Relaxed structures from a DFT study of interstitial He at the coherent twin boundary on (111) in ZnTe (F-43m)

They can include metastable forms and reference structures, such as a clean host or a free molecule. Learned potentials proposed many of the starting structures, and made any amorphous part.

A guest at one site (HeTe120Zn120), relaxed in r2SCAN:
241
Lattice="12.9704 -7.4884 0 0 14.9769 0 0 0 35.3345" pbc="T T T"
Te 6.486 -3.744 2.628
Te 10.81 -3.744 2.629
Te 0.001 0 2.629
Te 4.325 0 2.628
Te 8.648 0 2.628
Te 2.163 3.744 2.629
Te 6.486 3.744 2.629
Te 10.81 3.744 2.628
Te 0.002 7.488 2.628
Te 4.325 7.488 2.628
Te 8.648 7.488 2.628
Te 2.163 11.233 2.628
Zn 8.648 -4.992 3.51
Zn 2.163 -1.248 3.511
Zn 6.487 -1.248 3.51
Zn 10.81 -1.248 3.51
Zn 0.001 2.496 3.511
Zn 4.325 2.496 3.511
Zn 8.649 2.496 3.51
Zn 2.163 6.24 3.511
Zn 6.486 6.24 3.51
Zn 10.81 6.24 3.51
Zn 0.001 9.985 3.51
Zn 4.325 9.984 3.509
Te 8.648 -4.993 6.156
Te 2.164 -1.248 6.157
Te 6.488 -1.249 6.156
Te 10.811 -1.248 6.156
Te 0.002 2.496 6.158
Te 4.325 2.495 6.158
Te 8.649 2.496 6.156
Te 2.164 6.241 6.157
Te 6.486 6.24 6.156
Te 10.809 6.24 6.157
Te 0.001 9.985 6.156
Te 4.326 9.984 6.155
Zn 10.81 -6.24 7.044
Zn 4.326 -2.497 7.043
Zn 8.65 -2.497 7.043
Zn 2.164 1.248 7.048
Zn 6.488 1.248 7.045
Zn 10.81 1.248 7.045
Zn 0.002 4.992 7.044
Zn 4.325 4.992 7.045
Zn 8.647 4.991 7.044
Zn 2.163 8.738 7.043
Zn 6.487 8.736 7.044
Zn 0.001 12.481 7.044
Te 10.81 -6.241 9.7
Te 4.326 -2.497 9.699
Te 8.652 -2.499 9.7
Te 2.163 1.248 9.705
Te 6.487 1.248 9.701
Te 10.809 1.248 9.702
Te 0.002 4.994 9.7
Te 4.325 4.994 9.701
Te 8.645 4.99 9.7
Te 2.163 8.741 9.699
Te 6.486 8.736 9.701
Te 0.001 12.48 9.7
Zn 6.489 -1.25 10.58
Zn 10.811 -1.248 10.59
Zn -0.001 2.498 10.59
Zn 4.326 2.497 10.589
Zn 8.648 2.495 10.591
Zn 2.162 6.245 10.581
Zn 6.486 6.241 10.59
Zn 10.808 6.239 10.58
Zn -0.001 9.985 10.589
Zn 4.326 9.985 10.589
Zn 8.648 9.982 10.589
Zn 2.164 13.725 10.587
Te 8.649 -4.994 13.235
Te 12.964 -4.987 13.23
Te 6.506 -1.259 13.227
Te 10.811 -1.247 13.236
Te 4.333 2.502 13.23
Te 8.647 2.495 13.237
Te 6.485 6.242 13.236
Te 10.789 6.228 13.227
Te 2.162 6.265 13.227
Te 0 9.986 13.235
Te 4.326 9.986 13.235
Te 2.164 13.721 13.228
Zn 10.809 -3.742 14.118
Zn 4.36 -0.019 14.107
Zn 8.654 0.002 14.122
Zn 12.965 0.006 14.123
Zn 6.487 3.747 14.119
Zn 10.808 3.737 14.123
Zn 2.164 3.785 14.106
Zn 4.329 7.494 14.122
Zn 8.641 7.491 14.124
Zn 12.936 7.468 14.105
Zn 2.163 11.233 14.116
Zn 6.489 11.226 14.121
He 2.162 1.248 15.003
Te 6.486 -3.745 16.768
Te 10.809 -3.745 16.767
Te 4.332 -0.004 16.776
Te 8.648 -0.001 16.769
Te 6.482 3.744 16.768
Te 10.807 3.744 16.769
Te 2.16 3.756 16.775
Te -0.001 7.492 16.769
Te 4.323 7.491 16.768
Te 8.644 7.487 16.77
Te 12.962 7.486 16.775
Te 2.16 11.236 16.766
Zn 2.161 8.741 17.65
Zn 8.649 -2.498 17.651
Zn 12.968 -2.492 17.654
Zn 6.488 1.248 17.654
Zn 10.808 1.249 17.652
Zn 2.163 1.25 17.693
Zn 4.321 4.996 17.655
Zn 8.643 4.99 17.651
Zn 12.967 4.993 17.653
Zn 6.485 8.738 17.651
Zn 10.806 8.735 17.653
Zn 4.324 12.479 17.653
Te 10.806 -6.24 20.301
Te 8.646 -2.496 20.298
Te 12.968 -2.494 20.301
Te 2.16 1.248 20.325
Te 6.486 1.249 20.301
Te 10.807 1.249 20.3
Te 4.324 4.994 20.302
Te 8.646 4.993 20.299
Te 2.16 8.737 20.298
Te 6.484 8.737 20.299
Te -0.001 12.479 20.301
Te 4.323 12.479 20.3
Zn 8.645 -4.992 21.183
Zn 12.962 -4.988 21.188
Zn 6.485 -1.248 21.181
Zn 10.805 -1.247 21.183
Zn 4.329 2.5 21.188
Zn 8.646 2.498 21.184
Zn 12.969 2.495 21.183
Zn 2.161 6.241 21.182
Zn 6.485 6.242 21.183
Zn 10.808 6.241 21.182
Zn 4.322 9.983 21.182
Zn 2.161 13.721 21.188
Te 8.645 -4.992 23.83
Te 12.968 -4.991 23.833
Te 6.484 -1.248 23.828
Te 10.807 -1.248 23.83
Te 4.324 2.497 23.833
Te 8.646 2.497 23.83
Te 12.969 2.495 23.83
Te 2.16 6.241 23.829
Te 6.485 6.241 23.83
Te 10.807 6.24 23.829
Te 4.322 9.984 23.829
Te 2.161 13.726 23.833
Zn 6.483 -3.744 24.716
Zn 10.806 -3.743 24.719
Zn 4.323 0 24.717
Zn 8.645 0 24.717
Zn 12.969 -0.001 24.717
Zn 2.161 3.745 24.717
Zn 6.486 3.746 24.719
Zn 10.808 3.744 24.718
Zn 4.322 7.488 24.717
Zn 8.646 7.489 24.717
Zn 12.969 7.488 24.717
Zn 2.16 11.23 24.719
Te 6.485 -3.744 27.373
Te 10.808 -3.744 27.375
Te 0 0 27.374
Te 4.323 0 27.374
Te 8.646 0 27.374
Te 2.161 3.745 27.374
Te 6.486 3.745 27.375
Te 10.809 3.745 27.374
Te 0 7.488 27.374
Te 4.323 7.488 27.374
Te 8.647 7.489 27.374
Te 2.162 11.232 27.375
Zn 8.646 -4.992 28.26
Zn 2.162 -1.248 28.259
Zn 6.485 -1.248 28.26
Zn 10.808 -1.247 28.261
Zn 0 2.497 28.26
Zn 4.323 2.496 28.26
Zn 8.647 2.496 28.261
Zn 2.162 6.241 28.261
Zn 6.485 6.241 28.261
Zn 10.809 6.241 28.26
Zn 0 9.985 28.261
Zn 4.324 9.985 28.26
Te 8.647 -4.992 30.905
Te 2.162 -1.248 30.905
Te 6.485 -1.248 30.905
Te 10.809 -1.247 30.906
Te 0 2.497 30.905
Te 4.324 2.496 30.905
Te 8.647 2.497 30.906
Te 2.162 6.241 30.906
Te 6.486 6.241 30.906
Te 10.809 6.241 30.905
Te 0 9.985 30.906
Te 4.324 9.985 30.905
Zn 10.809 -6.24 31.787
Zn 4.324 -2.496 31.786
Zn 8.647 -2.496 31.787
Zn 2.162 1.249 31.787
Zn 6.486 1.249 31.787
Zn 10.809 1.249 31.788
Zn 0 4.993 31.787
Zn 4.324 4.992 31.787
Zn 8.647 4.993 31.787
Zn 2.162 8.737 31.787
Zn 6.486 8.737 31.787
Zn 0 12.481 31.787
Te 10.809 -6.24 34.434
Te 4.324 -2.496 34.433
Te 8.648 -2.496 34.434
Te 2.162 1.248 34.434
Te 6.486 1.248 34.434
Te 10.81 1.248 34.434
Te 0.001 4.992 34.434
Te 4.324 4.992 34.434
Te 8.648 4.992 34.434
Te 2.163 8.737 34.434
Te 6.486 8.737 34.434
Te 0.001 12.481 34.434
Zn 6.486 -3.744 35.315
Zn 10.809 -3.744 35.316
Zn 0.001 0 35.316
Zn 4.324 0 35.316
Zn 8.648 0 35.316
Zn 2.163 3.744 35.316
Zn 6.486 3.744 35.316
Zn 10.81 3.745 35.316
Zn 0.001 7.489 35.316
Zn 4.324 7.488 35.316
Zn 8.648 7.489 35.316
Zn 2.163 11.233 35.316
